Relaxed structures from a DFT study of SiMe2(NMe2)2 adsorbed on bare AlN(10-10)

They can include metastable forms and reference structures, such as a clean host or a free molecule. Learned potentials proposed many of the starting structures, and made any amorphous part.

A slab (Al48C6H18N50Si), relaxed in r2SCAN+rVV10 with the first 48 atoms held:
123
Lattice="10.556 0 0 -4.6852 8.7729 0 0 0 30" pbc="T T F"
N 8.3 0.931 5.001
N 0.482 2.393 5
N 3.22 3.856 5
N 5.958 5.318 5
N -1.861 6.78 5
N 0.877 8.242 5
Al 1.306 0.851 5.201
Al 4.044 2.313 5.201
Al 6.782 3.775 5.202
Al -1.037 5.237 5.201
Al 1.701 6.699 5.201
Al 4.439 8.161 5.201
Al 6.656 0.716 5.763
N 3.024 0.928 5.84
Al -1.162 2.178 5.763
N 5.762 2.39 5.841
Al 1.576 3.64 5.763
N -2.057 3.853 5.841
Al 4.313 5.102 5.763
N 0.681 5.315 5.84
Al -3.505 6.564 5.763
N 3.419 6.777 5.84
Al -0.767 8.026 5.763
N -4.399 8.239 5.84
N 6.92 0.221 7.64
N -0.898 1.683 7.64
N 1.84 3.146 7.64
N 4.577 4.608 7.64
N -3.241 6.07 7.64
N -0.503 7.532 7.64
Al -0.009 0.019 7.68
Al 2.728 1.482 7.68
Al 5.466 2.944 7.681
Al -2.352 4.406 7.681
Al 0.386 5.868 7.68
Al 3.123 7.33 7.68
Al 5.277 0.003 8.512
N 1.644 0.218 8.535
Al 8.015 1.465 8.512
N 4.381 1.681 8.535
Al 0.197 2.927 8.512
N 7.119 3.143 8.536
Al 2.934 4.389 8.512
N -0.699 4.605 8.535
Al 5.673 5.851 8.512
N 2.038 6.067 8.535
Al -2.146 7.314 8.512
N 4.777 7.529 8.535
Al 1.373 0.727 10.342
N 8.287 0.945 10.316
Al 4.104 2.199 10.343
N 0.478 2.412 10.316
Al 6.839 3.668 10.342
N 3.223 3.884 10.329
Al -0.98 5.13 10.341
N 5.956 5.343 10.331
Al 1.761 6.585 10.343
N -1.88 6.795 10.33
Al 4.504 8.037 10.342
N 0.851 8.255 10.328
Al 6.629 0.749 11.156
N 3.016 0.951 11.216
Al -1.183 2.217 11.152
N 5.746 2.418 11.217
Al 1.563 3.681 11.158
N -2.071 3.881 11.208
Al 4.321 5.146 11.205
N 0.667 5.342 11.217
Al -3.519 6.592 11.238
N 3.404 6.796 11.214
Al -0.808 8.044 11.204
N -4.408 8.257 11.199
N 6.921 0.189 12.988
N -0.881 1.651 12.97
N 1.865 3.127 12.989
Al -4.669 8.747 13.042
Al 2.74 1.44 13.074
Al 5.483 2.922 13.085
Al -2.34 4.385 13.074
N 4.61 4.61 13.059
Al 0.394 5.84 13.086
N -3.234 6.061 13.075
Al 3.149 7.296 13.072
N -0.52 7.506 13.057
Al 5.206 0.128 13.613
Al 7.965 1.56 13.595
Al 0.146 3.019 13.6
Al 2.872 4.518 13.614
N 1.629 0.229 13.849
N 7.149 3.099 13.833
N -0.679 4.555 13.837
N 4.774 7.546 13.843
N 4.388 1.674 13.875
Al 5.636 5.962 13.874
N 2.041 6.057 13.875
Al -2.214 7.409 13.873
H 5.375 8.671 15.817
H 5.574 3.586 15.936
H -0.183 6.166 15.912
H 2.728 0.471 15.95
N 5.831 5.686 15.961
H 4.006 6.785 16.008
N -2.072 7.119 15.955
H 7.234 4.078 16.07
H -1.511 5.061 16.106
H 3.831 5.032 16.161
H -0.412 8.409 16.169
C 6.231 4.318 16.407
C -1.146 6.037 16.408
C -1.471 8.403 16.439
C 4.434 5.893 16.46
Si -3.706 6.975 16.745
C 5.913 8.57 16.762
H 0.704 0.653 16.893
H 6.142 4.234 17.494
H -1.003 6.092 17.491
H -1.525 8.478 17.532
H 4.409 5.94 17.555
H 5.2 8.551 17.591
C -3.408 6.447 18.516
H -2.867 5.51 18.633
H 6.19 6.349 19.032
H -2.849 7.227 19.04

A slab (Al48C6H18N50Si), relaxed in r2SCAN+rVV10 with the first 48 atoms held:
123
Lattice="10.556 0 0 -4.6852 8.7729 0 0 0 30" pbc="T T F"
N 8.3 0.931 5.001
N 0.482 2.393 5
N 3.22 3.856 5
N 5.958 5.318 5
N -1.861 6.78 5
N 0.877 8.242 5
Al 1.306 0.851 5.201
Al 4.044 2.313 5.201
Al 6.782 3.775 5.202
Al -1.037 5.237 5.201
Al 1.701 6.699 5.201
Al 4.439 8.161 5.201
Al 6.656 0.716 5.763
N 3.024 0.928 5.84
Al -1.162 2.178 5.763
N 5.762 2.39 5.841
Al 1.576 3.64 5.763
N -2.057 3.853 5.841
Al 4.313 5.102 5.763
N 0.681 5.315 5.84
Al -3.505 6.564 5.763
N 3.419 6.777 5.84
Al -0.767 8.026 5.763
N -4.399 8.239 5.84
N 6.92 0.221 7.64
N -0.898 1.683 7.64
N 1.84 3.146 7.64
N 4.577 4.608 7.64
N -3.241 6.07 7.64
N -0.503 7.532 7.64
Al -0.009 0.019 7.68
Al 2.728 1.482 7.68
Al 5.466 2.944 7.681
Al -2.352 4.406 7.681
Al 0.386 5.868 7.68
Al 3.123 7.33 7.68
Al 5.277 0.003 8.512
N 1.644 0.218 8.535
Al 8.015 1.465 8.512
N 4.381 1.681 8.535
Al 0.197 2.927 8.512
N 7.119 3.143 8.536
Al 2.934 4.389 8.512
N -0.699 4.605 8.535
Al 5.673 5.851 8.512
N 2.038 6.067 8.535
Al -2.146 7.314 8.512
N 4.777 7.529 8.535
Al 1.368 0.738 10.345
N 8.292 0.947 10.312
Al 4.114 2.2 10.348
N 0.464 2.413 10.324
Al 6.838 3.665 10.336
N 3.216 3.875 10.32
Al -0.983 5.115 10.347
N 5.949 5.335 10.315
Al 1.759 6.587 10.341
N -1.878 6.793 10.329
Al 4.502 8.047 10.34
N 0.871 8.271 10.329
Al 6.667 0.747 11.205
N 3.018 0.957 11.22
Al 9.364 2.191 11.198
N 5.772 2.417 11.239
Al 1.558 3.672 11.167
N 8.465 3.861 11.237
Al 4.302 5.151 11.181
N 0.663 5.335 11.209
Al 7.015 6.595 11.196
N 3.399 6.808 11.201
Al -0.785 8.061 11.168
N -4.409 8.267 11.207
N 6.942 0.243 13.03
N 9.641 1.676 13.006
N 1.861 3.123 13.013
N 4.596 4.575 12.979
N 7.321 6.027 13.027
N -0.495 7.509 13.011
Al 2.748 1.447 13.095
Al 5.452 2.902 13.057
Al -2.31 4.388 13.061
Al 0.404 5.835 13.079
Al 3.151 7.317 13.068
Al 5.856 8.755 13.074
Al 5.23 0.11 13.642
Al 0.14 3.021 13.64
Al 2.879 4.527 13.611
Al -2.223 7.432 13.62
N 1.644 0.202 13.846
N -0.681 4.573 13.845
Al 5.616 5.913 13.819
N 2.045 6.066 13.832
N 4.79 7.492 13.814
N 4.4 1.658 13.879
Al 8.047 1.444 13.969
N 7.103 3.163 14.047
N 8.381 1.073 15.737
Si 6.894 3.627 15.734
H 4.064 3.874 15.658
N 5.772 5.154 15.66
H 3.7 5.65 15.725
H 10.378 0.331 15.944
H -0.323 2.083 15.863
C 4.371 4.849 16.059
H -1.611 5.038 16.115
H 3.481 7.76 16.065
H 1.973 8.675 16.068
C 9.733 1.171 16.235
H -3.36 6.628 16.251
H 5.161 1.949 16.432
H 5.502 7.099 16.411
C 3.032 8.72 16.356
C 6.204 6.275 16.532
C -2.173 4.272 16.648
H -1.484 3.454 16.838
C 5.945 2.536 16.912
H 4.281 4.776 17.145
H 9.752 1.261 17.334
H 6.641 1.863 17.405
H 7.734 0.018 17.456
H 8.062 4.654 17.62
H 6.231 5.967 17.582
H 5.485 3.15 17.69
